Relaxed surfaces of MgHfZr4N6 (Cmmm)

Miller indices refer to the conventional cell with roughly a = 4.5 Å, b = 13.7 Å, c = 4.5 Å. A slab's termination, or an adsorbate's site, needn't be the most stable one. Unless it was free, the lattice is the bulk crystal's, which may come from another functional.

A (001) slab (3 Hf, 3 Mg, 18 N and 12 Zr atoms), relaxed in r2SCAN with the first 12 atoms held:
36
Lattice="4.5381 0 0 -2.2691 6.8337 0 0 0 26.344" pbc="T T F"
Mg 0 0 12.038
N 2.269 0 12.038
N 0 2.245 12.038
Zr 2.269 2.245 12.038
Zr 0 4.588 12.038
N 2.269 4.589 12.038
N 0 0 14.306
Hf 2.269 0 14.306
N 2.269 2.234 14.306
Zr 0 2.279 14.306
N 0 4.6 14.306
Zr 2.269 4.555 14.306
Mg 0 0 7.543
N 2.269 0 7.531
N 0 2.295 7.472
N 2.269 4.538 7.472
Zr 2.269 2.218 7.587
Zr 0 4.616 7.587
N 2.269 2.243 9.73
N 0 4.59 9.73
N 0 0 9.793
Hf 2.269 0 9.791
Zr 0 2.263 9.782
Zr 2.269 4.57 9.782
Mg 0 0 16.534
N 2.269 0 16.572
N 0 2.209 16.583
Zr 2.269 2.291 16.566
Zr 0 4.542 16.566
N 2.269 4.625 16.583
Hf 2.269 0 18.673
Zr 0 2.28 18.718
Zr 2.269 4.554 18.718
N 0 0 18.796
N 2.269 2.209 18.921
N 0 4.625 18.921

A (010) slab (2 Hf, 2 Mg, 12 N and 8 Zr atoms), relaxed in r2SCAN with the first 8 atoms held:
24
Lattice="4.5381 0 0 0 4.5376 0 0 0 26.4335" pbc="T T F"
Zr 0 0 12.088
N 2.269 0 12.089
N 0 2.269 12.1
Zr 2.269 2.269 12.055
N 0 0 14.334
Mg 2.269 0 14.334
Hf 0 2.269 14.334
N 2.269 2.269 14.334
Mg 0 0 7.487
N 2.269 0 7.502
N 0 2.269 7.506
Hf 2.269 2.269 7.57
Zr 2.269 0 9.73
N 2.269 2.269 9.665
N 0 0 9.784
Zr 0 2.269 9.761
Zr 0 0 16.607
N 2.269 0 16.569
N 0 2.269 16.566
Zr 2.269 2.269 16.619
Zr 2.269 0 18.814
Zr 0 2.269 18.784
N 0 0 18.985
N 2.269 2.269 18.992
